Relaxed point defects in NaBiO3 (R-3)

Each is one defect in a periodic cell, named by the atoms that it adds and removes. Nearby atoms may have rearranged, and its site needn't be the most stable one. Unless it was free, the lattice is the bulk crystal's, which may come from another functional.

Na in place of one O atom (Bi12Na13O35, charge +1), loosely relaxed in r2SCAN+rVV10:
60
Lattice="-2.7854 -8.0407 5.2345 -8.3562 1.6081 5.2345 -8.3562 -1.6081 -5.2345" pbc="T T T"
Bi -8.579 -1.654 -3.102
O -8.873 -3.016 -1.465
O -9.493 -6.229 -1.408
O -12.204 -1.447 -1.278
Na -11.077 -3.252 -0.415
Na -5.498 -3.434 -0.35
Na -11.182 -6.359 0.397
Na -2.865 -1.732 0.363
Na -8.442 -1.634 0.514
Na -13.867 -1.644 0.571
O -10.24 -8.317 1.126
O -12.865 0.262 1.244
O -13.269 -6.564 1.43
O -7.822 -6.592 1.378
O -15.726 -4.576 1.445
O -10.169 -4.559 1.434
O -4.59 -4.584 1.408
O -12.766 -3.418 1.403
O -7.233 -3.431 1.434
O -16 -1.744 1.37
O -10.465 -1.684 1.429
O -2.102 0.177 1.372
O -4.965 -1.63 1.478
O -7.268 0.206 1.471
Bi -13.897 -4.821 2.449
Bi -2.767 -4.83 2.431
Bi -11.161 0.039 2.424
Bi -8.382 -4.883 2.493
Bi -8.521 -8.183 2.59
Bi -13.976 -8.015 2.836
Bi -5.584 -3.266 2.793
Bi -16.684 -3.225 2.796
Bi -11.127 -3.192 2.79
Bi -5.59 -0.045 2.765
O -12.031 -8.329 3.654
O -6.573 -8.283 3.746
O -9.053 -6.348 3.837
O -3.475 -6.346 3.756
O -6.685 -4.719 3.818
O -12.277 -4.617 3.834
O -14.885 -3.471 3.816
O -3.744 -3.461 3.779
O -9.312 -3.438 3.813
O -11.899 -1.497 3.772
O -9.483 0.166 3.783
O -14.583 -6.311 3.855
O -6.234 -1.633 3.974
Na -16.729 -6.427 4.699
Na -11.182 -6.372 4.745
Na -5.49 -6.44 4.745
Na -8.374 -1.602 4.804
Na -8.152 -7.807 5.269
Na -14.005 -4.883 5.717
Na -8.342 -4.744 5.668
O -12.746 -6.626 6.588
O -10.393 -4.919 6.655
O -9.999 -1.74 6.671
O -7.37 -6.564 6.874
Bi -11.141 -6.441 7.975
O -9.429 -6.727 9.198

Na in place of one O atom (Bi12Na13O35, charge -1), loosely relaxed in r2SCAN+rVV10:
60
Lattice="-2.7854 -8.0407 5.2345 -8.3562 1.6081 5.2345 -8.3562 -1.6081 -5.2345" pbc="T T T"
O -10.393 -1.379 -3.815
Bi -8.441 -1.593 -3.02
O -9.516 -6.287 -1.456
O -8.97 -3.186 -1.369
O -12.256 -1.48 -1.279
Na -5.541 -3.416 -0.352
Na -11.086 -3.259 -0.417
Na -11.175 -6.332 0.372
Na -2.786 -1.669 0.374
Na -8.505 -1.647 0.447
Na -13.897 -1.635 0.565
O -10.059 -8.119 1.019
O -12.841 0.275 1.228
O -16.025 -1.883 1.335
O -7.694 -6.504 1.408
O -4.626 -4.603 1.402
O -10.182 -4.544 1.439
O -12.79 -3.418 1.41
O -10.494 -1.686 1.444
O -7.273 0.192 1.443
O -13.24 -6.551 1.451
O -15.768 -4.673 1.475
O -7.244 -3.386 1.451
O -4.944 -1.644 1.451
Bi -2.778 -4.849 2.402
Bi -11.169 0.051 2.441
Bi -8.527 -8.115 2.52
Bi -8.39 -4.853 2.497
Bi -13.929 -4.84 2.45
Bi -5.584 -0.045 2.727
Bi -5.58 -3.264 2.791
Bi -16.715 -3.222 2.786
Bi -11.153 -3.192 2.8
Bi -13.943 -8.039 2.876
O -3.509 -6.357 3.728
O -6.445 -8.256 3.778
O -14.628 -6.313 3.846
O -6.688 -4.694 3.838
O -12.278 -4.632 3.834
O -14.875 -3.487 3.806
O -3.745 -3.467 3.766
O -9.32 -3.403 3.808
O -11.932 -1.495 3.781
O -9.437 0.092 3.753
O -12.161 -8.272 3.865
O -9.078 -6.269 3.855
O -6.248 -1.627 3.943
Na -16.734 -6.408 4.688
Na -11.195 -6.382 4.767
Na -5.467 -6.418 4.813
Na -8.355 -1.641 4.841
Na -8.12 -7.817 5.216
Na -13.967 -4.899 5.676
Na -8.371 -4.784 5.667
O -12.742 -6.627 6.598
O -10.414 -4.958 6.638
O -10.047 -1.804 6.611
O -7.352 -6.567 6.862
Bi -11.147 -6.463 7.981
O -9.419 -6.725 9.17

Na in place of one O atom (Bi12Na13O35, charge +2, atomic moments summing to 0.8 μB), loosely relaxed in r2SCAN+rVV10:
60
Lattice="-2.7854 -8.0407 5.2345 -8.3562 1.6081 5.2345 -8.3562 -1.6081 -5.2345" pbc="T T T"
Bi -8.589 -1.686 -3.052
O -9.496 -6.244 -1.384
O -8.862 -3.04 -1.422
O -12.211 -1.435 -1.282
Na -11.081 -3.245 -0.415
Na -5.514 -3.43 -0.334
Na -11.182 -6.37 0.415
Na -2.869 -1.753 0.403
Na -8.464 -1.613 0.515
Na -13.883 -1.669 0.574
O -10.175 -8.326 1.234
O -12.863 0.25 1.229
O -7.725 -6.452 1.273
O -13.273 -6.578 1.414
O -10.164 -4.555 1.423
O -4.583 -4.568 1.424
O -12.765 -3.433 1.402
O -7.215 -3.35 1.437
O -16.001 -1.744 1.396
O -10.472 -1.712 1.44
O -2.079 0.175 1.364
O -15.736 -4.583 1.45
O -4.958 -1.619 1.485
O -7.295 0.213 1.479
Bi -8.389 -8.022 2.442
Bi -13.903 -4.838 2.435
Bi -11.151 -0.005 2.44
Bi -8.365 -4.793 2.45
Bi -2.767 -4.831 2.452
Bi -13.981 -8.024 2.817
Bi -16.681 -3.246 2.823
Bi -11.149 -3.218 2.8
Bi -5.563 -3.246 2.808
Bi -5.601 -0.039 2.762
O -12.035 -8.342 3.664
O -6.648 -8.303 3.736
O -9.059 -6.391 3.737
O -3.464 -6.351 3.792
O -14.571 -6.323 3.848
O -6.706 -4.711 3.798
O -12.28 -4.65 3.829
O -14.865 -3.476 3.807
O -9.334 -3.468 3.835
O -3.74 -3.466 3.805
O -11.91 -1.509 3.779
O -9.521 0.18 3.819
O -6.234 -1.624 3.984
Na -16.714 -6.448 4.583
Na -11.187 -6.398 4.747
Na -5.505 -6.431 4.746
Na -8.385 -1.605 4.825
Na -8.226 -7.842 5.251
Na -13.911 -4.852 5.668
Na -8.353 -4.744 5.682
O -12.78 -6.639 6.615
O -10.42 -4.927 6.664
O -9.991 -1.744 6.698
O -7.378 -6.579 6.85
Bi -11.159 -6.445 7.992
O -9.448 -6.739 9.209

Bi in place of one O atom (Bi13Na12O35, charge +1), loosely relaxed in r2SCAN+rVV10:
60
Lattice="-2.7854 -8.0407 5.2345 -8.3562 1.6081 5.2345 -8.3562 -1.6081 -5.2345" pbc="T T T"
O -10.237 -1.369 -3.732
Bi -8.307 -1.592 -2.866
O -9.547 -6.218 -1.448
O -8.98 -3.15 -1.373
O -12.208 -1.434 -1.298
Na -11.088 -3.276 -0.404
Na -5.565 -3.528 -0.306
Na -11.169 -6.328 0.355
Na -8.567 -1.662 0.497
Na -2.66 -1.645 0.469
Na -13.916 -1.629 0.641
O -10.069 -8.229 0.739
O -12.708 0.29 1.11
O -7.709 -6.272 1.229
O -16.084 -1.822 1.342
O -13.249 -6.563 1.437
O -4.639 -4.633 1.433
O -12.787 -3.42 1.4
O -15.789 -4.646 1.453
O -10.205 -4.575 1.517
O -7.231 -3.299 1.514
O -10.514 -1.696 1.495
O -4.873 -1.655 1.543
O -7.299 0.138 1.539
Bi -8.508 -8.024 2.044
Bi -2.777 -4.861 2.395
Bi -13.956 -4.829 2.41
Bi -8.389 -4.761 2.527
Bi -11.16 0.037 2.494
Bi -5.563 -3.301 2.839
Bi -16.743 -3.203 2.771
Bi -11.201 -3.187 2.833
Bi -5.582 -0.097 2.828
Bi -13.843 -8.04 2.89
O -3.498 -6.346 3.745
O -14.663 -6.344 3.769
O -12.342 -4.614 3.848
O -14.911 -3.495 3.769
O -3.736 -3.492 3.786
O -12.001 -1.455 3.796
O -9.462 0.096 3.809
O -12.111 -8.226 3.944
O -6.402 -8.221 3.948
O -6.708 -4.721 3.861
O -9.371 -3.4 3.859
O -9.047 -6.249 3.96
O -6.207 -1.675 4.029
Na -16.786 -6.395 4.336
Na -11.252 -6.303 4.818
Na -8.348 -1.636 4.847
Na -5.39 -6.376 4.868
Bi -8.286 -8.018 5.016
Na -13.963 -4.901 5.638
Na -8.38 -4.739 5.681
O -7.396 -6.798 6.63
O -10.041 -1.839 6.586
O -12.78 -6.601 6.683
O -10.386 -4.998 6.688
Bi -11.159 -6.462 8.044
O -9.398 -6.753 9.201

Bi in place of one O atom (Bi13Na12O35, charge +3), loosely relaxed in r2SCAN+rVV10:
60
Lattice="-2.7854 -8.0407 5.2345 -8.3562 1.6081 5.2345 -8.3562 -1.6081 -5.2345" pbc="T T T"
Bi -8.614 -1.682 -3.145
O -8.88 -3.001 -1.481
O -9.507 -6.196 -1.394
O -12.148 -1.394 -1.265
Na -11.065 -3.27 -0.414
Na -5.509 -3.529 -0.327
Na -11.187 -6.332 0.389
Na -2.815 -1.801 0.383
Na -8.491 -1.691 0.518
Na -13.811 -1.626 0.724
O -10.316 -8.368 0.983
O -12.742 0.327 1.127
O -7.841 -6.468 1.286
O -2.142 0.162 1.344
O -13.315 -6.57 1.362
O -15.731 -4.562 1.445
O -4.578 -4.594 1.426
O -12.734 -3.435 1.379
O -15.973 -1.739 1.379
O -10.169 -4.561 1.471
O -7.195 -3.379 1.477
O -10.479 -1.675 1.453
O -4.894 -1.6 1.618
O -7.269 0.13 1.613
Bi -8.552 -8.167 2.25
Bi -13.9 -4.812 2.409
Bi -2.743 -4.829 2.423
Bi -11.135 0.05 2.444
Bi -8.38 -4.818 2.503
Bi -13.94 -8.013 2.78
Bi -5.559 -3.317 2.847
Bi -16.678 -3.221 2.811
Bi -11.146 -3.177 2.806
Bi -5.599 -0.103 2.977
O -11.986 -8.3 3.577
O -6.575 -8.226 3.807
O -14.577 -6.335 3.789
O -3.445 -6.319 3.773
O -6.71 -4.758 3.833
O -12.312 -4.589 3.833
O -14.888 -3.505 3.814
O -3.723 -3.479 3.796
O -9.33 -3.417 3.834
O -11.961 -1.45 3.751
O -9.498 0.189 3.836
O -9.047 -6.314 3.932
O -6.207 -1.718 4.102
Na -16.701 -6.371 4.484
Na -5.416 -6.405 4.72
Na -11.266 -6.312 4.752
Na -8.375 -1.602 4.831
Bi -8.299 -7.953 5.2
Na -13.993 -4.891 5.7
Na -8.362 -4.658 5.665
O -12.732 -6.608 6.637
O -10.36 -4.957 6.692
O -9.969 -1.757 6.661
O -7.459 -6.702 6.772
Bi -11.141 -6.424 8.039
O -9.415 -6.713 9.28

Bi in place of one O atom (Bi13Na12O35, charge +5), loosely relaxed in r2SCAN+rVV10:
60
Lattice="-2.7854 -8.0407 5.2345 -8.3562 1.6081 5.2345 -8.3562 -1.6081 -5.2345" pbc="T T T"
O -10.356 -1.423 -3.894
Bi -8.528 -1.704 -2.995
O -9.514 -6.238 -1.351
O -8.842 -3.045 -1.389
O -12.141 -1.338 -1.269
Na -11.088 -3.269 -0.414
Na -5.547 -3.566 -0.317
Bi -5.678 -0.137 0.027
Na -11.16 -6.392 0.436
Na -2.757 -1.808 0.46
Na -8.582 -1.626 0.49
Na -13.886 -1.623 0.771
O -7.636 -6.156 1.115
O -12.83 0.33 1.198
O -13.329 -6.593 1.305
O -10.023 -8.322 1.382
O -15.78 -4.571 1.42
O -10.177 -4.542 1.449
O -12.765 -3.442 1.363
O -16.016 -1.741 1.401
O -10.527 -1.737 1.448
O -4.576 -4.574 1.453
O -7.164 -3.178 1.486
O -4.855 -1.545 1.613
O -7.285 0.112 1.616
Bi -8.193 -7.769 2.166
Bi -13.943 -4.841 2.345
Bi -8.372 -4.604 2.427
Bi -11.119 -0.032 2.448
Bi -2.751 -4.849 2.469
Bi -13.899 -8.026 2.737
Bi -16.697 -3.259 2.846
Bi -11.226 -3.22 2.819
Bi -5.524 -3.281 2.865
Bi -5.595 -0.06 3.007
O -11.989 -8.314 3.645
O -6.734 -8.211 3.681
O -8.997 -6.503 3.662
O -14.604 -6.372 3.728
O -3.447 -6.345 3.839
O -12.343 -4.672 3.786
O -6.766 -4.712 3.789
O -14.869 -3.526 3.77
O -3.723 -3.492 3.841
O -11.991 -1.453 3.767
O -9.414 -3.461 3.878
O -9.545 0.181 3.857
O -6.185 -1.69 4.107
Na -16.712 -6.436 4.391
Na -5.494 -6.394 4.702
Na -11.252 -6.341 4.723
Na -8.387 -1.627 4.849
Na -13.822 -4.847 5.6
Na -8.369 -4.714 5.677
O -7.506 -6.828 6.634
O -12.785 -6.649 6.641
O -10.414 -4.987 6.695
O -9.976 -1.788 6.707
Bi -11.19 -6.431 8.049
O -9.48 -6.717 9.297

Bi in place of one O atom (Bi13Na12O35, charge +7), loosely relaxed in r2SCAN+rVV10:
60
Lattice="-2.7854 -8.0407 5.2345 -8.3562 1.6081 5.2345 -8.3562 -1.6081 -5.2345" pbc="T T T"
Bi -8.619 -1.73 -3.027
O -9.51 -6.226 -1.382
O -8.861 -3.058 -1.405
O -12.166 -1.355 -1.224
Na -5.498 -3.478 -0.371
Na -11.054 -3.274 -0.404
Na -11.173 -6.411 0.405
Na -2.768 -1.825 0.418
Na -8.487 -1.615 0.404
Na -13.894 -1.691 0.867
O -7.665 -6.258 1.211
O -10.076 -8.36 1.338
O -12.815 0.265 1.264
O -13.301 -6.58 1.376
O -15.708 -4.496 1.403
O -4.552 -4.535 1.404
O -12.714 -3.476 1.377
O -7.108 -3.183 1.446
O -10.403 -1.838 1.441
O -16.045 -1.726 1.372
O -4.891 -1.371 1.425
O -2.109 0.207 1.364
O -10.192 -4.665 1.476
O -7.182 0.132 1.452
Bi -8.287 -7.892 2.193
Bi -8.353 -4.573 2.329
Bi -13.924 -4.832 2.395
Bi -2.716 -4.811 2.418
Bi -11.046 -0.142 2.374
Bi -13.897 -7.991 2.821
Bi -11.197 -3.281 2.835
Bi -16.669 -3.246 2.84
Bi -5.531 -3.376 2.869
Bi -5.603 -0.085 3.064
O -11.991 -8.353 3.659
O -6.799 -4.822 3.738
O -11.909 -1.478 3.745
O -6.943 -8.32 3.847
O -9.178 -6.772 3.833
O -14.6 -6.341 3.806
O -3.449 -6.29 3.786
O -12.337 -4.657 3.849
O -14.859 -3.499 3.802
O -9.353 -3.495 3.84
O -3.709 -3.438 3.785
O -9.547 0.223 3.821
O -6.219 -1.763 4.048
Na -16.751 -6.458 4.332
Na -11.331 -6.398 4.727
Na -5.392 -6.337 4.766
Na -8.405 -1.588 4.83
Bi -8.262 -7.805 5.409
Na -13.865 -4.82 5.614
Na -8.407 -4.528 5.679
O -12.81 -6.666 6.608
O -10.425 -4.984 6.647
O -9.934 -1.791 6.654
O -7.514 -6.543 6.845
Bi -11.223 -6.372 8.008
O -9.561 -6.761 9.27

Bi in place of one O atom (Bi13Na12O35, charge +2, atomic moments summing to 0.8 μB), loosely relaxed in r2SCAN+rVV10:
60
Lattice="-2.7854 -8.0407 5.2345 -8.3562 1.6081 5.2345 -8.3562 -1.6081 -5.2345" pbc="T T T"
Bi -8.512 -1.644 -3.115
O -9.52 -6.207 -1.41
O -8.906 -3.058 -1.442
O -12.179 -1.411 -1.266
Na -11.057 -3.262 -0.415
Na -5.53 -3.531 -0.32
Na -11.197 -6.297 0.374
Na -2.765 -1.761 0.4
Na -8.526 -1.673 0.481
Na -13.822 -1.637 0.693
O -10.207 -8.257 0.876
O -12.746 0.326 1.128
O -7.789 -6.418 1.291
O -13.296 -6.563 1.385
O -4.597 -4.609 1.431
O -12.75 -3.44 1.393
O -15.967 -1.821 1.359
O -2.088 0.191 1.372
O -15.758 -4.614 1.467
O -10.176 -4.559 1.486
O -7.208 -3.353 1.491
O -10.501 -1.679 1.462
O -4.891 -1.615 1.594
O -7.281 0.132 1.585
Bi -8.565 -8.123 2.201
Bi -13.923 -4.826 2.42
Bi -2.748 -4.838 2.414
Bi -8.381 -4.801 2.514
Bi -11.152 0.049 2.461
Bi -13.909 -8.03 2.812
Bi -5.558 -3.31 2.844
Bi -16.691 -3.211 2.808
Bi -11.163 -3.178 2.817
Bi -5.601 -0.095 2.934
O -12.02 -8.271 3.684
O -14.604 -6.346 3.79
O -3.473 -6.326 3.756
O -6.708 -4.74 3.847
O -12.315 -4.6 3.842
O -14.89 -3.52 3.819
O -3.723 -3.474 3.787
O -9.343 -3.41 3.844
O -11.975 -1.45 3.772
O -9.483 0.15 3.821
O -6.503 -8.214 3.856
O -9.048 -6.287 3.947
O -6.21 -1.705 4.078
Na -16.723 -6.373 4.465
Na -5.412 -6.383 4.772
Na -11.262 -6.318 4.772
Na -8.361 -1.621 4.848
Bi -8.283 -7.976 5.147
Na -13.978 -4.899 5.683
Na -8.375 -4.687 5.67
O -12.748 -6.616 6.642
O -9.988 -1.791 6.634
O -7.446 -6.726 6.736
O -10.378 -4.973 6.683
Bi -11.153 -6.435 8.036
O -9.42 -6.718 9.256

Bi in place of one O atom (Bi13Na12O35, charge +4, atomic moments summing to 0.8 μB), loosely relaxed in r2SCAN+rVV10:
60
Lattice="-2.7854 -8.0407 5.2345 -8.3562 1.6081 5.2345 -8.3562 -1.6081 -5.2345" pbc="T T T"
Bi -8.557 -1.688 -3.067
O -9.511 -6.216 -1.37
O -8.847 -3.021 -1.432
O -12.144 -1.359 -1.267
Na -11.064 -3.257 -0.406
Na -5.536 -3.55 -0.314
Bi -5.617 -0.057 -0.007
Na -11.191 -6.339 0.404
Na -2.784 -1.81 0.428
Na -8.544 -1.644 0.487
Na -13.855 -1.629 0.759
O -10.199 -8.317 1.156
O -7.693 -6.268 1.198
O -12.767 0.312 1.151
O -13.327 -6.586 1.325
O -2.063 0.167 1.342
O -15.763 -4.577 1.433
O -12.747 -3.447 1.374
O -16.004 -1.748 1.382
O -10.17 -4.558 1.473
O -4.581 -4.584 1.45
O -7.176 -3.247 1.499
O -10.494 -1.723 1.464
O -4.866 -1.56 1.618
O -7.278 0.121 1.619
Bi -8.358 -7.918 2.199
Bi -13.926 -4.833 2.374
Bi -2.747 -4.839 2.45
Bi -11.131 -0.007 2.447
Bi -8.365 -4.694 2.471
Bi -13.914 -8.027 2.749
Bi -16.689 -3.241 2.826
Bi -11.191 -3.211 2.824
Bi -5.532 -3.286 2.865
Bi -5.597 -0.072 2.999
O -11.991 -8.309 3.622
O -6.679 -8.229 3.727
O -14.599 -6.363 3.746
O -9.01 -6.417 3.786
O -3.449 -6.331 3.813
O -6.734 -4.712 3.826
O -12.336 -4.644 3.816
O -14.874 -3.512 3.782
O -3.71 -3.468 3.814
O -11.978 -1.464 3.766
O -9.38 -3.449 3.876
O -9.534 0.186 3.854
O -6.186 -1.693 4.116
Na -16.714 -6.414 4.409
Na -5.472 -6.407 4.703
Na -11.253 -6.336 4.733
Na -8.38 -1.616 4.842
Na -13.885 -4.87 5.637
Na -8.368 -4.703 5.674
O -12.757 -6.644 6.638
O -7.485 -6.786 6.681
O -10.39 -4.975 6.699
O -9.973 -1.78 6.683
Bi -11.176 -6.43 8.046
O -9.459 -6.712 9.291

Bi in place of one O atom (Bi13Na12O35, charge +6, atomic moments summing to 0.9 μB), loosely relaxed in r2SCAN+rVV10:
60
Lattice="-2.7854 -8.0407 5.2345 -8.3562 1.6081 5.2345 -8.3562 -1.6081 -5.2345" pbc="T T T"
Bi -8.581 -1.719 -3.014
O -9.516 -6.232 -1.366
O -8.857 -3.055 -1.401
O -12.146 -1.349 -1.232
Na -11.065 -3.274 -0.407
Na -5.526 -3.528 -0.345
Na -11.171 -6.394 0.416
Na -2.752 -1.831 0.442
Na -8.541 -1.624 0.455
Na -13.893 -1.665 0.841
O -7.668 -6.207 1.141
O -12.832 0.293 1.217
O -13.315 -6.587 1.342
O -10.064 -8.338 1.357
O -4.562 -4.561 1.422
O -15.741 -4.54 1.414
O -12.732 -3.463 1.368
O -16.039 -1.736 1.385
O -2.063 0.193 1.35
O -10.185 -4.601 1.468
O -7.144 -3.191 1.46
O -10.474 -1.773 1.452
O -4.867 -1.488 1.557
O -7.241 0.108 1.568
Bi -8.249 -7.833 2.161
Bi -13.929 -4.835 2.372
Bi -2.733 -4.838 2.439
Bi -8.362 -4.597 2.388
Bi -11.1 -0.073 2.423
Bi -13.909 -8.009 2.778
Bi -16.682 -3.259 2.842
Bi -5.525 -3.317 2.846
Bi -11.208 -3.238 2.83
Bi -5.597 -0.068 3.062
O -11.994 -8.335 3.65
O -6.806 -8.242 3.724
O -9.065 -6.601 3.724
O -14.594 -6.353 3.773
O -3.442 -6.322 3.81
O -6.772 -4.765 3.755
O -12.338 -4.653 3.821
O -14.861 -3.506 3.781
O -3.716 -3.461 3.799
O -11.957 -1.459 3.764
O -9.546 0.203 3.84
O -9.38 -3.477 3.863
O -6.201 -1.734 4.086
Na -16.731 -6.445 4.353
Na -11.301 -6.369 4.705
Na -5.434 -6.362 4.727
Na -8.395 -1.604 4.835
Bi -8.35 -7.982 5.333
Na -13.848 -4.834 5.606
Na -8.387 -4.613 5.676
O -12.805 -6.653 6.63
O -10.416 -4.994 6.668
O -9.949 -1.804 6.672
O -7.504 -6.694 6.762
Bi -11.201 -6.408 8.025
O -9.525 -6.737 9.299

Bi in place of one Na atom (Bi13Na11O36, charge +4), loosely relaxed in r2SCAN+rVV10:
60
Lattice="-2.7854 -8.0407 5.2345 -8.3562 1.6081 5.2345 -8.3562 -1.6081 -5.2345" pbc="T T T"
O -10.22 -1.333 -3.734
Bi -8.37 -1.621 -2.884
O -9.5 -6.293 -1.378
O -12.283 -1.449 -1.397
O -9.014 -3.033 -1.285
O -6.791 -1.479 -1.291
Na -11.243 -3.277 -0.46
Na -5.419 -3.277 -0.495
Bi -8.353 -1.611 0.308
Na -11.141 -6.442 0.436
Na -13.953 -1.643 0.431
Na -2.765 -1.608 0.439
O -7.354 -3.218 1.309
O -10.242 -1.666 1.323
O -7.476 0.067 1.314
O -7.666 -6.538 1.439
O -15.718 -4.564 1.44
O -10.156 -4.55 1.355
O -4.608 -4.532 1.395
O -12.757 -3.367 1.414
O -4.902 -1.697 1.353
O -9.978 -8.211 1.485
O -13.189 -6.557 1.511
O -16.039 -1.743 1.487
O -13.006 0.212 1.492
Bi -8.388 -4.856 2.423
Bi -11.145 0.047 2.439
Bi -5.538 -0.016 2.418
Bi -13.912 -4.816 2.463
Bi -2.79 -4.823 2.463
Bi -11.13 -3.277 2.769
Bi -5.517 -3.184 2.766
Bi -13.979 -8.01 2.856
Bi -8.334 -8.021 2.854
Bi -16.699 -3.282 2.85
O -6.712 -4.619 3.676
O -11.742 -1.526 3.697
O -9.065 -6.338 3.832
O -3.5 -6.329 3.825
O -12.285 -4.627 3.837
O -14.887 -3.456 3.845
O -9.312 -3.476 3.769
O -3.766 -3.493 3.827
O -6.278 -1.511 3.753
O -9.482 0.158 3.783
O -12.042 -8.372 3.95
O -6.532 -8.303 3.856
O -14.608 -6.317 3.871
Na -16.722 -6.469 4.804
Na -5.592 -6.377 4.819
Na -11.151 -6.312 4.787
Na -8.362 -1.621 4.815
Na -13.935 -4.806 5.683
Na -8.36 -4.793 5.68
O -12.799 -6.613 6.602
O -7.245 -6.578 6.671
O -10.477 -4.939 6.65
O -10.001 -1.735 6.733
Bi -11.206 -6.392 8.022
O -9.367 -6.726 8.927

Bi in place of one Na atom (Bi27Na25O78, charge +2), relaxed in r2SCAN+rVV10:
130
Lattice="-2.7854 11.257 5.2345 11.1416 -3.2163 5.2345 8.3562 8.0407 -5.2345" pbc="T T T"
Bi 8.358 8.036 -2.938
O 7.214 3.391 -1.408
O 4.576 4.547 -1.433
O 10.167 4.581 -1.424
O 13.272 6.504 -1.433
O 7.681 6.574 -1.43
O 4.462 8.197 -1.423
O 9.964 8.179 -1.432
O 7.431 9.354 -1.431
O 12.953 9.369 -1.408
O 4.907 11.349 -1.408
O 10.443 11.328 -1.424
O 7.227 13.058 -1.433
Na 5.478 6.366 -0.47
Na 11.243 6.374 -0.475
Na 8.35 11.369 -0.467
Na 2.788 1.612 -0.446
Na 16.709 6.424 -0.448
Na 5.58 16.073 -0.448
Na 5.565 3.216 0.425
Na 11.141 3.201 0.421
Na 2.778 8.044 0.422
Bi 8.359 8.037 0.368
Na 13.929 8.028 0.426
Na 5.578 12.864 0.426
Na 11.157 12.862 0.422
O 3.735 0.237 1.439
O 1.147 1.47 1.405
O 6.687 1.452 1.427
O 3.477 3.128 1.418
O 9.043 3.12 1.413
O 14.613 3.119 1.403
O 0.971 5.078 1.404
O 6.569 5.122 1.374
O 12.097 5.078 1.416
O 17.649 5.073 1.406
O 3.927 6.275 1.418
O 9.449 6.286 1.388
O 15.049 6.263 1.417
O 11.775 7.946 1.371
O 17.424 7.931 1.439
O 0.687 7.958 1.396
O 6.298 7.966 1.388
O 3.758 9.9 1.413
O 9.327 9.858 1.389
O 14.896 9.881 1.427
O 6.728 11.042 1.375
O 12.274 11.087 1.412
O 3.491 12.776 1.427
O 9.051 12.753 1.418
O 6.548 14.716 1.418
O 3.916 15.94 1.439
O 9.49 15.913 1.403
O 6.278 17.564 1.405
Bi 5.577 -0.016 2.441
Bi 11.136 -0.012 2.435
Bi 2.772 4.821 2.437
Bi 13.934 4.806 2.436
Bi 0 9.655 2.434
Bi 16.722 9.654 2.44
Bi 2.775 14.47 2.44
Bi 8.368 14.48 2.435
Bi 13.94 14.466 2.434
Bi 8.342 4.779 2.457
Bi 5.546 9.677 2.457
Bi 11.187 9.651 2.457
Bi 2.81 1.617 2.785
Bi 8.356 1.582 2.783
Bi 13.912 1.594 2.76
Bi 0.002 6.448 2.76
Bi 5.56 6.396 2.788
Bi 11.177 6.434 2.784
Bi 16.69 6.441 2.786
Bi 2.771 11.265 2.782
Bi 8.337 11.279 2.788
Bi 13.95 11.262 2.783
Bi 5.573 16.05 2.785
Bi 11.161 16.067 2.76
O 10.454 -1.525 3.807
O 7.227 0.152 3.813
O 12.793 0.159 3.799
O 10.172 1.356 3.799
O 7.661 3.29 3.814
O 13.249 3.305 3.802
O 4.446 4.948 3.797
O 10.014 5.002 3.771
O 1.816 6.166 3.802
O 7.399 6.191 3.775
O 12.987 6.193 3.794
O -0.682 8.135 3.798
O 4.902 8.119 3.772
O 10.433 8.128 3.772
O 1.666 9.806 3.798
O 7.241 9.787 3.775
O 12.817 9.806 3.813
O -0.967 11.005 3.805
O 4.598 11.012 3.814
O 10.16 10.988 3.771
O 15.753 11 3.812
O 13.238 12.948 3.799
O 2.095 12.958 3.812
O 7.641 12.967 3.797
O 10.01 14.638 3.802
O 15.592 14.631 3.806
O 12.965 15.817 3.797
Na 5.577 3.186 4.81
Na 11.144 3.217 4.786
Na 2.792 8.034 4.786
Na 8.359 8.035 4.818
Na 13.948 8.05 4.809
Na 5.551 12.872 4.811
Na 11.14 12.858 4.786
Na 11.14 0.02 5.634
Na 0.024 9.636 5.633
Na 13.909 14.456 5.633
Na 8.359 4.826 5.666
Na 5.578 9.642 5.665
Na 11.137 9.643 5.665
O 9.487 3.045 6.628
O 6.264 4.723 6.638
O 3.77 6.678 6.631
O 9.332 6.686 6.638
O 6.704 7.868 6.637
O 12.276 7.878 6.637
O 3.473 9.555 6.629
O 9.04 9.555 6.638
O 6.536 11.507 6.639
O 12.116 11.508 6.629
O 9.477 12.688 6.631
Bi 8.359 8.036 8.008
